Relaxed structures from a DFT study of an adatom of Te on free-standing monolayer 2H-MoTe2

They can include metastable forms and reference structures, such as a clean host or a free molecule. Learned potentials proposed many of the starting structures, and made any amorphous part.

A slab (Mo36Te73, charge +2), relaxed in r2SCAN+rVV10:
109
Lattice="21.2375 0 0 -10.6187 18.3922 0 0 0 20" pbc="T T F"
Te 3.557 2.045 6.975
Te 7.087 2.044 6.998
Te 10.614 2.039 7.004
Te 14.149 2.044 7
Te 17.677 2.036 6.975
Te -1.779 5.131 6.966
Te 1.779 5.125 6.975
Te 5.305 5.107 7.017
Te 8.848 5.11 7.001
Te 12.383 5.106 7
Te 15.921 5.107 6.999
Te -3.543 8.178 7
Te 0 8.165 7.02
Te 3.543 8.182 6.998
Te 7.08 8.174 7.001
Te 10.612 8.171 6.995
Te 14.152 8.177 6.998
Te -5.311 11.239 6.999
Te -1.771 11.243 7.002
Te 1.771 11.239 7.007
Te 5.303 11.238 7.004
Te 8.843 11.237 7
Te 12.387 11.234 6.998
Te -7.078 14.301 7
Te -3.537 14.303 7.002
Te -0.003 14.304 7.007
Te 3.538 14.308 7.007
Te 7.074 14.298 7
Te 10.614 14.301 6.999
Te -8.836 17.352 6.966
Te -5.318 17.375 7.019
Te -1.77 17.372 7.007
Te 1.771 17.368 7.007
Te 5.311 17.372 7.019
Te 8.832 17.356 6.975
Te -0.004 2.042 7.06
Mo 3.5 0.022 8.798
Mo 7.08 0.01 8.803
Mo 10.622 -0.002 8.805
Mo 14.155 0.011 8.806
Mo 17.719 0.013 8.807
Mo 5.311 3.039 8.799
Mo 1.847 3.111 8.787
Mo 8.848 3.07 8.802
Mo 12.382 3.062 8.801
Mo 15.93 3.054 8.793
Mo 19.376 3.126 8.779
Mo -3.534 6.124 8.792
Mo -0.001 6.086 8.799
Mo 3.517 6.146 8.799
Mo 7.083 6.133 8.8
Mo 10.62 6.134 8.798
Mo 14.154 6.134 8.794
Mo -1.78 9.203 8.801
Mo 1.779 9.193 8.803
Mo 5.312 9.194 8.802
Mo 8.852 9.197 8.798
Mo 12.377 9.19 8.797
Mo 15.925 9.196 8.798
Mo -3.545 12.259 8.802
Mo 0 12.258 8.805
Mo 3.539 12.266 8.805
Mo 7.072 12.258 8.801
Mo 10.619 12.257 8.794
Mo 14.156 12.26 8.798
Mo -8.853 15.336 8.792
Mo -5.309 15.315 8.801
Mo -1.773 15.329 8.805
Mo 1.765 15.325 8.806
Mo 5.316 15.32 8.806
Mo 8.84 15.335 8.792
Mo 10.625 18.283 8.779
Te -0.019 2.033 10.412
Te 3.547 2.049 10.617
Te 7.085 2.045 10.606
Te 10.615 2.044 10.602
Te 14.155 2.052 10.601
Te 17.686 2.053 10.616
Te -1.785 5.117 10.616
Te 1.778 5.114 10.618
Te 5.306 5.107 10.583
Te 8.85 5.113 10.6
Te 12.387 5.11 10.596
Te 15.923 5.108 10.588
Te -3.546 8.17 10.595
Te -0.004 8.159 10.584
Te 3.543 8.179 10.606
Te 7.083 8.174 10.6
Te 10.614 8.172 10.601
Te 14.152 8.175 10.594
Te -5.315 11.237 10.599
Te -1.774 11.241 10.603
Te 1.77 11.237 10.602
Te 5.307 11.237 10.602
Te 8.849 11.239 10.595
Te 12.386 11.235 10.594
Te -7.086 14.302 10.594
Te -3.541 14.302 10.603
Te -0.006 14.302 10.604
Te 3.539 14.306 10.605
Te 7.084 14.299 10.601
Te 10.615 14.302 10.588
Te -8.85 17.354 10.616
Te -5.325 17.376 10.583
Te -1.773 17.373 10.602
Te 1.77 17.37 10.605
Te 5.315 17.374 10.595
Te 8.851 17.356 10.615
Te -0.141 1.965 13.034

A slab (Mo36Te73, charge +2), relaxed in r2SCAN+rVV10:
109
Lattice="21.2375 0 0 -10.6187 18.3922 0 0 0 20" pbc="T T F"
Te 3.546 2.045 7.001
Te 7.084 2.044 7
Te 10.619 2.048 7.001
Te 14.163 2.045 7.015
Te 0.011 2.068 6.966
Te 17.689 2.063 6.972
Te -1.769 5.103 7.018
Te 1.774 5.116 6.999
Te 5.317 5.115 6.999
Te 8.856 5.109 6.995
Te 12.388 5.113 7
Te 15.925 5.121 6.996
Te -3.54 8.178 7.006
Te 0.002 8.182 7.002
Te 3.543 8.176 6.999
Te 7.081 8.172 6.999
Te 10.625 8.176 7
Te 14.165 8.177 7.004
Te -5.306 11.246 7.007
Te -1.766 11.241 7.007
Te 1.768 11.242 7.002
Te 5.31 11.239 7
Te 8.854 11.239 6.999
Te 12.393 11.237 7.001
Te -7.08 14.31 7.02
Te -3.54 14.307 7.007
Te 0.002 14.31 7.007
Te 3.548 14.313 7.018
Te 7.066 14.291 6.966
Te 10.637 14.294 6.976
Te -8.827 17.368 6.977
Te -5.3 17.375 7.001
Te -1.765 17.369 7.004
Te 1.761 17.374 6.996
Te 5.292 17.375 6.974
Te 8.854 17.372 7.06
Mo 7.087 0.001 8.801
Mo 10.62 0.006 8.801
Mo 0.089 0.064 8.78
Mo 17.621 0.051 8.784
Mo 19.469 3.024 8.797
Mo 1.764 3.064 8.793
Mo 5.314 3.072 8.795
Mo 8.848 3.071 8.798
Mo 12.387 3.072 8.799
Mo 15.951 3.085 8.797
Mo 0.011 6.141 8.8
Mo 3.544 6.133 8.798
Mo 7.093 6.128 8.797
Mo 10.616 6.135 8.798
Mo 14.157 6.132 8.801
Mo 17.689 6.133 8.802
Mo -5.308 9.205 8.805
Mo -1.769 9.196 8.804
Mo 1.777 9.197 8.801
Mo 5.312 9.198 8.798
Mo 8.85 9.195 8.795
Mo 12.395 9.197 8.801
Mo -3.533 12.263 8.806
Mo 0.003 12.267 8.804
Mo 3.54 12.254 8.801
Mo 7.084 12.274 8.792
Mo 10.626 12.274 8.794
Mo 14.153 12.257 8.806
Mo 8.843 15.222 8.779
Mo -5.306 15.341 8.806
Mo -1.773 15.328 8.805
Mo 1.77 15.341 8.803
Mo 12.368 15.344 8.808
Mo 5.347 15.352 8.798
Mo -7.08 18.383 8.795
Mo 3.538 18.369 8.797
Te 8.866 17.362 10.412
Te 3.545 2.046 10.588
Te 7.082 2.048 10.597
Te 14.164 2.044 10.581
Te 0.014 2.056 10.615
Te 10.619 2.05 10.598
Te 17.689 2.052 10.615
Te -1.767 5.096 10.582
Te 1.776 5.11 10.595
Te 5.317 5.113 10.595
Te 8.855 5.109 10.602
Te 12.386 5.112 10.599
Te 15.925 5.117 10.604
Te -3.539 8.175 10.602
Te 0.005 8.179 10.602
Te 3.545 8.175 10.599
Te 7.083 8.173 10.594
Te 10.62 8.177 10.596
Te 14.161 8.175 10.601
Te -5.307 11.244 10.605
Te -1.764 11.24 10.604
Te 1.772 11.241 10.602
Te 5.317 11.241 10.595
Te 8.853 11.24 10.589
Te 12.384 11.238 10.601
Te -7.083 14.312 10.596
Te -3.539 14.308 10.605
Te 0.004 14.311 10.602
Te 3.555 14.314 10.585
Te 7.08 14.294 10.615
Te 10.618 14.296 10.617
Te -8.838 17.383 10.617
Te -5.305 17.381 10.602
Te -1.765 17.373 10.602
Te 1.765 17.376 10.606
Te 5.302 17.382 10.615
Te 8.966 17.283 13.034

A slab (Mo36Te73, charge +1, net moment 1 μB), relaxed in r2SCAN+rVV10:
109
Lattice="21.2375 0 0 -10.6187 18.3922 0 0 0 20" pbc="T T F"
Te 7.077 2.042 7.014
Te 10.619 2.044 6.998
Te 14.155 2.042 6.998
Te 17.695 2.042 7.004
Te -0.008 2.065 6.967
Te 3.549 2.061 6.972
Te -1.773 5.114 6.997
Te 1.771 5.102 7.018
Te 5.313 5.117 6.995
Te 8.85 5.109 6.998
Te 12.385 5.107 6.998
Te 15.925 5.111 6.996
Te -3.54 8.174 7.002
Te 0.001 8.176 7.001
Te 3.54 8.174 7.004
Te 7.075 8.174 7.005
Te 10.616 8.172 6.998
Te 14.158 8.17 6.996
Te -5.306 11.234 6.997
Te -1.768 11.239 7.001
Te 1.768 11.239 7.008
Te 5.308 11.241 7.005
Te 8.844 11.232 6.997
Te 12.386 11.237 7.004
Te -7.065 14.287 6.967
Te -3.546 14.309 7.018
Te 0 14.305 7.004
Te 3.54 14.303 7.005
Te 7.083 14.307 7.017
Te 10.604 14.289 6.974
Te -5.289 17.37 6.972
Te -1.761 17.37 6.995
Te 1.767 17.367 7.004
Te 5.301 17.369 6.997
Te 8.828 17.365 6.973
Te -8.85 17.37 7.057
Mo 3.622 0.047 8.781
Mo 10.617 0.004 8.798
Mo 14.157 -0.001 8.798
Mo 21.151 0.056 8.777
Mo 1.77 3.026 8.795
Mo -1.758 3.067 8.79
Mo 5.29 3.08 8.794
Mo 8.855 3.069 8.796
Mo 12.389 3.064 8.796
Mo 15.923 3.069 8.793
Mo -0.01 6.136 8.798
Mo 3.551 6.13 8.8
Mo 7.081 6.127 8.798
Mo 10.618 6.131 8.796
Mo 14.155 6.128 8.795
Mo 17.695 6.128 8.796
Mo -1.769 9.196 8.799
Mo 1.77 9.192 8.802
Mo 5.307 9.199 8.802
Mo 8.848 9.195 8.798
Mo 12.39 9.189 8.793
Mo 15.924 9.195 8.796
Mo -3.54 12.25 8.798
Mo -7.071 12.27 8.79
Mo -0.004 12.264 8.802
Mo 3.54 12.261 8.803
Mo 7.085 12.253 8.801
Mo 10.604 12.268 8.791
Mo 12.394 15.225 8.777
Mo -5.344 15.347 8.794
Mo -1.764 15.337 8.799
Mo 1.771 15.323 8.801
Mo 5.305 15.336 8.801
Mo 8.873 15.341 8.8
Mo -3.536 18.368 8.794
Mo 7.079 18.377 8.791
Te -8.859 17.365 10.407
Te 3.55 2.049 10.61
Te 7.076 2.042 10.577
Te 10.62 2.046 10.595
Te 14.158 2.045 10.592
Te 17.696 2.043 10.581
Te -0.012 2.051 10.609
Te -1.775 5.108 10.593
Te 1.769 5.095 10.579
Te 5.314 5.113 10.601
Te 8.852 5.108 10.595
Te 12.386 5.108 10.592
Te 15.924 5.109 10.592
Te -3.543 8.173 10.592
Te -0.002 8.174 10.599
Te 3.54 8.172 10.599
Te 7.079 8.172 10.594
Te 10.619 8.173 10.592
Te 14.157 8.171 10.592
Te -5.312 11.236 10.593
Te -1.771 11.238 10.599
Te 1.767 11.238 10.596
Te 5.31 11.24 10.599
Te 8.852 11.234 10.598
Te 12.387 11.239 10.58
Te -7.078 14.291 10.609
Te -3.553 14.311 10.578
Te -0.002 14.306 10.598
Te 3.541 14.305 10.599
Te 7.087 14.31 10.586
Te 10.621 14.292 10.609
Te -5.299 17.376 10.61
Te -1.764 17.372 10.6
Te 1.768 17.371 10.594
Te 5.306 17.375 10.598
Te 8.839 17.378 10.609
Te -8.932 17.329 13.033

A slab (Mo36Te73), relaxed in r2SCAN+rVV10:
109
Lattice="21.2375 0 0 -10.6187 18.3922 0 0 0 20" pbc="T T F"
Te 7.078 2.043 7
Te 10.621 2.043 6.986
Te 14.158 2.043 6.986
Te 17.701 2.042 7
Te -0.006 2.062 6.963
Te 3.547 2.062 6.963
Te -1.771 5.116 6.985
Te 1.77 5.104 7.007
Te 5.312 5.117 6.985
Te 8.85 5.11 6.986
Te 12.389 5.109 6.993
Te 15.929 5.11 6.986
Te -3.537 8.175 6.996
Te 0.001 8.175 6.991
Te 3.539 8.175 6.991
Te 7.078 8.176 6.996
Te 10.618 8.173 6.986
Te 14.16 8.173 6.986
Te -5.303 11.234 6.984
Te -1.768 11.24 6.991
Te 1.77 11.24 7
Te 5.308 11.24 6.991
Te 8.844 11.234 6.984
Te 12.389 11.241 7
Te -7.066 14.29 6.963
Te -3.543 14.308 7.007
Te 0.001 14.304 6.991
Te 3.54 14.304 6.991
Te 7.084 14.308 7.006
Te 10.607 14.29 6.963
Te -8.848 17.37 7.043
Te -5.289 17.367 6.962
Te -1.761 17.368 6.985
Te 1.771 17.368 6.996
Te 5.303 17.368 6.985
Te 8.831 17.367 6.963
Mo 3.62 0.045 8.768
Mo 10.616 0.003 8.785
Mo 14.163 0.003 8.785
Mo 21.16 0.045 8.769
Mo 1.771 3.034 8.783
Mo -1.752 3.077 8.781
Mo 5.293 3.078 8.78
Mo 8.857 3.07 8.782
Mo 12.389 3.06 8.783
Mo 15.922 3.069 8.782
Mo -0.01 6.134 8.787
Mo 3.551 6.134 8.787
Mo 7.081 6.126 8.785
Mo 10.615 6.133 8.783
Mo 14.163 6.133 8.783
Mo 17.698 6.126 8.785
Mo -1.764 9.199 8.788
Mo 1.77 9.19 8.789
Mo 5.304 9.199 8.788
Mo 8.854 9.198 8.785
Mo 12.389 9.187 8.782
Mo 15.924 9.198 8.785
Mo -7.06 12.269 8.78
Mo -3.542 12.25 8.787
Mo -0.005 12.265 8.79
Mo 3.545 12.265 8.789
Mo 7.082 12.25 8.787
Mo 10.6 12.269 8.78
Mo 12.389 15.235 8.768
Mo -5.336 15.343 8.783
Mo -1.761 15.335 8.787
Mo 1.77 15.321 8.788
Mo 5.302 15.335 8.787
Mo 8.877 15.342 8.783
Mo -3.536 18.372 8.78
Mo 7.078 18.371 8.781
Te -8.847 17.37 10.41
Te -0.008 2.049 10.595
Te 3.55 2.049 10.594
Te 7.078 2.043 10.563
Te 10.62 2.045 10.581
Te 14.159 2.045 10.581
Te 17.701 2.042 10.564
Te -1.772 5.111 10.585
Te 1.771 5.097 10.567
Te 5.313 5.111 10.585
Te 8.851 5.109 10.581
Te 12.389 5.109 10.574
Te 15.928 5.108 10.581
Te -3.54 8.174 10.576
Te 0 8.173 10.586
Te 3.54 8.173 10.586
Te 7.08 8.174 10.576
Te 10.62 8.173 10.581
Te 14.158 8.173 10.581
Te -5.309 11.236 10.585
Te -1.771 11.24 10.586
Te 1.77 11.24 10.579
Te 5.311 11.24 10.586
Te 8.849 11.236 10.585
Te 12.389 11.242 10.563
Te -7.079 14.293 10.594
Te -3.549 14.311 10.567
Te -0.001 14.306 10.586
Te 3.541 14.306 10.586
Te 7.09 14.311 10.567
Te 10.62 14.294 10.594
Te -5.299 17.376 10.594
Te -1.766 17.372 10.585
Te 1.771 17.372 10.576
Te 5.307 17.372 10.585
Te 8.841 17.376 10.594
Te -8.844 17.368 13.038

A slab (Mo36Te73), relaxed in r2SCAN+rVV10:
109
Lattice="21.2375 0 0 -10.6187 18.3922 0 0 0 20" pbc="T T F"
Te 7.079 2.042 7
Te 10.62 2.043 6.988
Te 14.157 2.043 6.987
Te 17.699 2.042 7
Te -0.007 2.062 6.965
Te 3.546 2.062 6.964
Te -1.772 5.117 6.985
Te 1.77 5.105 7.006
Te 5.311 5.117 6.986
Te 8.85 5.11 6.987
Te 12.389 5.109 6.994
Te 15.928 5.11 6.988
Te -3.538 8.175 6.998
Te 0.001 8.175 6.993
Te 3.539 8.176 6.993
Te 7.078 8.175 6.998
Te 10.618 8.173 6.988
Te 14.159 8.173 6.988
Te -5.304 11.234 6.987
Te -1.768 11.24 6.993
Te 1.77 11.24 7.002
Te 5.308 11.24 6.993
Te 8.843 11.234 6.986
Te 12.389 11.241 7.001
Te -7.066 14.289 6.964
Te -3.543 14.307 7.008
Te 0 14.303 6.993
Te 3.539 14.303 6.993
Te 7.083 14.307 7.007
Te 10.606 14.29 6.965
Te -8.848 17.37 7.047
Te -5.289 17.367 6.964
Te -1.762 17.368 6.986
Te 1.77 17.368 6.998
Te 5.302 17.368 6.986
Te 8.83 17.367 6.964
Mo 3.619 0.046 8.77
Mo 10.615 0.003 8.786
Mo 14.162 0.004 8.786
Mo 21.159 0.045 8.769
Mo 1.771 3.036 8.783
Mo -1.755 3.078 8.781
Mo 5.294 3.077 8.781
Mo 8.857 3.07 8.783
Mo 12.389 3.061 8.784
Mo 15.92 3.069 8.783
Mo -0.011 6.133 8.788
Mo 3.55 6.135 8.788
Mo 7.081 6.126 8.786
Mo 10.614 6.133 8.785
Mo 14.162 6.133 8.785
Mo 17.697 6.126 8.786
Mo -1.765 9.199 8.79
Mo 1.77 9.191 8.791
Mo 5.304 9.199 8.79
Mo 8.854 9.198 8.786
Mo 12.389 9.187 8.784
Mo 15.923 9.197 8.787
Mo -3.542 12.25 8.789
Mo -7.06 12.27 8.782
Mo -0.005 12.264 8.792
Mo 3.544 12.264 8.791
Mo 7.082 12.25 8.789
Mo 10.599 12.269 8.782
Mo 12.389 15.235 8.77
Mo -5.336 15.342 8.784
Mo -1.761 15.334 8.789
Mo 1.77 15.32 8.79
Mo 5.301 15.334 8.788
Mo 8.874 15.342 8.784
Mo -3.536 18.372 8.781
Mo 7.077 18.373 8.781
Te -8.848 17.37 10.41
Te 7.077 2.042 10.565
Te 10.619 2.045 10.582
Te 14.158 2.045 10.582
Te 17.7 2.042 10.565
Te -0.01 2.051 10.593
Te 3.549 2.05 10.594
Te -1.773 5.111 10.586
Te 1.77 5.098 10.569
Te 5.313 5.111 10.585
Te 8.85 5.108 10.582
Te 12.389 5.109 10.575
Te 15.927 5.108 10.581
Te -3.541 8.173 10.578
Te 0 8.173 10.587
Te 3.54 8.173 10.588
Te 7.08 8.173 10.578
Te 10.62 8.173 10.582
Te 14.157 8.173 10.583
Te -5.309 11.236 10.586
Te -1.771 11.24 10.588
Te 1.77 11.239 10.582
Te 5.31 11.24 10.587
Te 8.849 11.236 10.587
Te 12.389 11.242 10.565
Te -7.078 14.293 10.595
Te -3.549 14.311 10.569
Te -0.001 14.305 10.587
Te 3.541 14.305 10.588
Te 7.089 14.31 10.569
Te 10.618 14.293 10.595
Te -5.299 17.376 10.594
Te -1.766 17.372 10.586
Te 1.77 17.371 10.577
Te 5.306 17.372 10.585
Te 8.839 17.376 10.595
Te -8.846 17.377 13.036

A slab (Mo36Te73), relaxed in r2SCAN+rVV10:
109
Lattice="21.2375 0 0 -10.6187 18.3922 0 0 0 20" pbc="T T F"
Te 7.076 2.042 7.003
Te 10.618 2.042 6.989
Te 14.155 2.042 6.989
Te 17.698 2.041 7.002
Te -0.008 2.062 6.965
Te 3.546 2.062 6.966
Te -1.773 5.116 6.987
Te 1.768 5.103 7.009
Te 5.31 5.115 6.988
Te 8.847 5.109 6.989
Te 12.387 5.108 6.996
Te 15.926 5.109 6.989
Te -3.539 8.174 6.999
Te -0.001 8.174 6.994
Te 3.537 8.174 6.995
Te 7.075 8.174 6.999
Te 10.616 8.172 6.989
Te 14.157 8.172 6.989
Te -5.305 11.233 6.987
Te -1.77 11.239 6.994
Te 1.768 11.239 7.003
Te 5.306 11.239 6.994
Te 8.841 11.233 6.987
Te 12.387 11.24 7.002
Te -7.067 14.289 6.964
Te -3.545 14.306 7.009
Te -0.001 14.303 6.995
Te 3.537 14.302 6.994
Te 7.082 14.306 7.009
Te 10.604 14.289 6.964
Te -8.85 17.37 7.047
Te -5.29 17.366 6.965
Te -1.764 17.367 6.988
Te 1.768 17.367 6.999
Te 5.3 17.367 6.987
Te 8.828 17.366 6.964
Mo 3.618 0.046 8.77
Mo 10.613 0.002 8.788
Mo 14.161 0.002 8.787
Mo 21.155 0.045 8.77
Mo 1.768 3.033 8.785
Mo -1.755 3.077 8.782
Mo 5.292 3.077 8.784
Mo 8.855 3.069 8.786
Mo 12.387 3.059 8.786
Mo 15.919 3.068 8.784
Mo -0.013 6.133 8.79
Mo 3.549 6.133 8.79
Mo 7.079 6.125 8.788
Mo 10.613 6.132 8.786
Mo 14.161 6.132 8.786
Mo 17.695 6.125 8.787
Mo -1.766 9.198 8.791
Mo 1.768 9.189 8.793
Mo 5.302 9.198 8.791
Mo 8.852 9.197 8.787
Mo 12.387 9.186 8.784
Mo 15.922 9.197 8.787
Mo -3.544 12.249 8.79
Mo 7.08 12.249 8.79
Mo -7.061 12.269 8.782
Mo -0.007 12.263 8.793
Mo 3.543 12.263 8.793
Mo 10.597 12.269 8.782
Mo 12.387 15.233 8.77
Mo -5.338 15.341 8.785
Mo -1.763 15.333 8.79
Mo 1.768 15.319 8.791
Mo 5.299 15.333 8.79
Mo 8.875 15.342 8.784
Mo -3.539 18.371 8.784
Mo 7.075 18.37 8.782
Te -8.85 17.369 10.409
Te -0.012 2.049 10.596
Te 3.547 2.048 10.597
Te 7.076 2.042 10.568
Te 10.618 2.044 10.584
Te 14.157 2.044 10.583
Te 17.698 2.041 10.565
Te -1.775 5.11 10.587
Te 1.767 5.097 10.57
Te 5.311 5.11 10.588
Te 8.849 5.108 10.584
Te 12.387 5.108 10.576
Te 15.925 5.107 10.583
Te -3.543 8.172 10.579
Te -0.002 8.172 10.589
Te 3.538 8.172 10.589
Te 7.079 8.173 10.579
Te 10.618 8.173 10.583
Te 14.155 8.173 10.583
Te -5.311 11.234 10.587
Te -1.773 11.239 10.589
Te 1.768 11.239 10.583
Te 5.309 11.239 10.589
Te 8.848 11.235 10.587
Te 12.387 11.242 10.565
Te -7.08 14.292 10.596
Te -3.552 14.309 10.57
Te -0.003 14.305 10.589
Te 3.539 14.305 10.589
Te 7.089 14.31 10.569
Te 10.617 14.293 10.596
Te -5.302 17.374 10.597
Te -1.768 17.371 10.588
Te 1.769 17.371 10.579
Te 5.305 17.371 10.587
Te 8.838 17.375 10.596
Te -8.841 17.372 13.036

A slab (Mo36Te73), relaxed in HSE06:
109
Lattice="21.0747 0 0 -10.5374 18.2512 0 0 0 20" pbc="T T F"
Te -0.006 2.043 6.967
Te 3.52 2.044 6.967
Te 7.023 2.026 7.003
Te 10.539 2.028 6.985
Te 14.05 2.027 6.986
Te 17.565 2.026 7.003
Te -1.757 5.077 6.984
Te 1.756 5.063 7.009
Te 5.27 5.077 6.984
Te 8.781 5.071 6.986
Te 12.294 5.07 6.994
Te 15.806 5.07 6.985
Te -3.511 8.112 6.997
Te 0.001 8.112 6.991
Te 3.512 8.112 6.991
Te 7.023 8.113 6.997
Te 10.537 8.111 6.985
Te 14.051 8.111 6.985
Te -5.263 11.148 6.984
Te 8.776 11.149 6.984
Te -1.755 11.154 6.991
Te 1.757 11.153 7.001
Te 5.268 11.154 6.991
Te 12.294 11.157 7.003
Te -7.013 14.182 6.967
Te -3.517 14.199 7.009
Te 0.001 14.194 6.991
Te 3.513 14.194 6.991
Te 7.031 14.199 7.009
Te 10.527 14.182 6.967
Te -5.25 17.235 6.967
Te -1.748 17.235 6.984
Te 1.757 17.235 6.997
Te 5.262 17.235 6.985
Te 8.764 17.235 6.967
Te -8.78 17.237 7.053
Mo 3.592 0.045 8.769
Mo 10.533 0.004 8.777
Mo 14.055 0.004 8.777
Mo 20.997 0.044 8.769
Mo 1.757 3.008 8.778
Mo 8.79 3.047 8.775
Mo 12.294 3.036 8.775
Mo 15.798 3.047 8.775
Mo -1.738 3.056 8.775
Mo 5.251 3.056 8.775
Mo -0.012 6.088 8.78
Mo 3.525 6.088 8.78
Mo 7.026 6.077 8.777
Mo 10.532 6.087 8.775
Mo 14.056 6.087 8.775
Mo 17.562 6.077 8.777
Mo -1.749 9.129 8.78
Mo 1.756 9.118 8.782
Mo 5.262 9.129 8.781
Mo 8.787 9.128 8.777
Mo 12.294 9.116 8.775
Mo 15.8 9.128 8.777
Mo -7.003 12.176 8.775
Mo -3.514 12.154 8.78
Mo -0.005 12.171 8.782
Mo 3.519 12.171 8.782
Mo 7.028 12.155 8.78
Mo 10.516 12.176 8.775
Mo 12.294 15.119 8.769
Mo -5.296 15.226 8.778
Mo -1.745 15.218 8.78
Mo 1.757 15.202 8.781
Mo 5.259 15.218 8.78
Mo 8.811 15.226 8.779
Mo -3.508 18.228 8.775
Mo 7.022 18.228 8.775
Te -8.78 17.237 10.407
Te 7.024 2.027 10.548
Te 17.564 2.027 10.548
Te 12.294 11.156 10.548
Te -0.01 2.036 10.584
Te 3.524 2.036 10.584
Te 10.538 2.029 10.567
Te 14.05 2.029 10.566
Te -1.759 5.073 10.571
Te 1.756 5.059 10.552
Te 5.272 5.073 10.572
Te 8.783 5.069 10.566
Te 12.294 5.07 10.557
Te 15.805 5.069 10.566
Te -3.513 8.111 10.56
Te 0 8.111 10.572
Te 3.513 8.111 10.572
Te 7.026 8.111 10.56
Te 10.539 8.111 10.566
Te 14.049 8.111 10.566
Te -5.267 11.148 10.571
Te 8.78 11.149 10.572
Te -1.757 11.153 10.571
Te 1.757 11.153 10.563
Te 5.27 11.154 10.572
Te -7.022 14.182 10.584
Te -3.52 14.2 10.552
Te 0 14.196 10.572
Te 3.513 14.196 10.572
Te 7.034 14.2 10.552
Te 10.536 14.182 10.584
Te -5.255 17.242 10.584
Te -1.75 17.238 10.572
Te 1.757 17.238 10.56
Te 5.264 17.238 10.572
Te 8.769 17.242 10.584
Te -8.783 17.236 13.033

A slab (Mo36Te73, charge -1, net moment 1 μB), relaxed in r2SCAN+rVV10:
109
Lattice="21.2375 0 0 -10.6187 18.3922 0 0 0 20" pbc="T T F"
Te 10.622 2.039 7.029
Te 14.157 2.039 7.028
Te 0.005 2.061 7.033
Te 3.545 2.067 7.023
Te -1.768 5.111 7.033
Te 1.771 5.13 7.03
Te 5.309 5.113 7.035
Te 8.848 5.108 7.029
Te 12.389 5.11 7.037
Te 15.931 5.106 7.03
Te -3.539 8.176 7.04
Te 0 8.179 7.036
Te 3.54 8.18 7.034
Te 7.079 8.176 7.04
Te 10.619 8.177 7.028
Te 14.159 8.177 7.028
Te -5.304 11.238 7.024
Te -1.767 11.239 7.03
Te 1.769 11.239 7.041
Te 5.305 11.239 7.03
Te 8.843 11.238 7.023
Te 12.388 11.255 7.05
Te -7.066 14.306 7.002
Te 0.003 14.295 7.03
Te 3.534 14.295 7.029
Te 10.604 14.306 7.003
Te 8.782 17.347 6.968
Te -5.249 17.353 6.973
Te -1.743 17.358 7.02
Te 1.769 17.358 7.036
Te 5.281 17.357 7.021
Te 7.083 2.028 7.05
Te 17.697 2.026 7.05
Te -3.542 14.306 7.06
Te 7.078 14.303 7.058
Te -8.85 17.422 7.147
Mo 3.744 0.034 8.821
Mo 21.024 0.016 8.821
Mo -1.764 3.075 8.825
Mo 1.784 3.107 8.83
Mo 5.307 3.075 8.826
Mo 8.863 3.067 8.823
Mo 12.39 3.058 8.823
Mo 15.917 3.064 8.823
Mo 0.001 6.14 8.83
Mo 3.538 6.145 8.83
Mo 7.084 6.129 8.826
Mo 10.613 6.135 8.824
Mo 14.165 6.136 8.823
Mo 17.697 6.127 8.826
Mo -1.766 9.205 8.829
Mo 1.771 9.196 8.831
Mo 5.304 9.205 8.829
Mo 8.856 9.204 8.825
Mo 12.389 9.191 8.822
Mo 15.921 9.203 8.825
Mo -3.538 12.239 8.828
Mo 7.076 12.239 8.828
Mo -7.049 12.285 8.82
Mo -0.006 12.261 8.831
Mo 3.544 12.261 8.83
Mo 10.588 12.284 8.82
Mo 12.389 15.228 8.809
Mo -1.745 15.332 8.828
Mo 1.769 15.31 8.829
Mo 5.283 15.33 8.828
Mo -5.336 15.358 8.826
Mo 8.869 15.355 8.826
Mo -3.512 18.339 8.822
Mo 7.052 18.337 8.823
Mo 0.005 18.387 8.825
Mo 3.533 18.388 8.825
Te -8.85 17.423 10.385
Te 7.085 2.027 10.598
Te 10.622 2.041 10.619
Te 14.157 2.041 10.62
Te 17.696 2.025 10.598
Te 0 2.055 10.621
Te 3.549 2.061 10.632
Te -1.77 5.108 10.622
Te 1.771 5.127 10.632
Te 5.311 5.111 10.621
Te 8.85 5.106 10.62
Te 12.389 5.11 10.61
Te 15.929 5.105 10.619
Te -3.542 8.175 10.614
Te -0.001 8.178 10.624
Te 3.542 8.18 10.627
Te 7.082 8.176 10.614
Te 10.621 8.177 10.619
Te 14.157 8.177 10.62
Te -5.31 11.24 10.627
Te -1.77 11.239 10.63
Te 1.769 11.239 10.621
Te 5.308 11.239 10.629
Te 8.849 11.24 10.627
Te 12.388 11.256 10.594
Te -7.082 14.311 10.638
Te -3.546 14.308 10.598
Te 0.003 14.298 10.629
Te 3.535 14.297 10.63
Te 7.082 14.305 10.599
Te 10.619 14.311 10.636
Te -1.745 17.362 10.631
Te 1.769 17.362 10.617
Te 5.283 17.361 10.63
Te -5.252 17.36 10.675
Te 8.784 17.353 10.68
Te -8.841 17.331 13.032
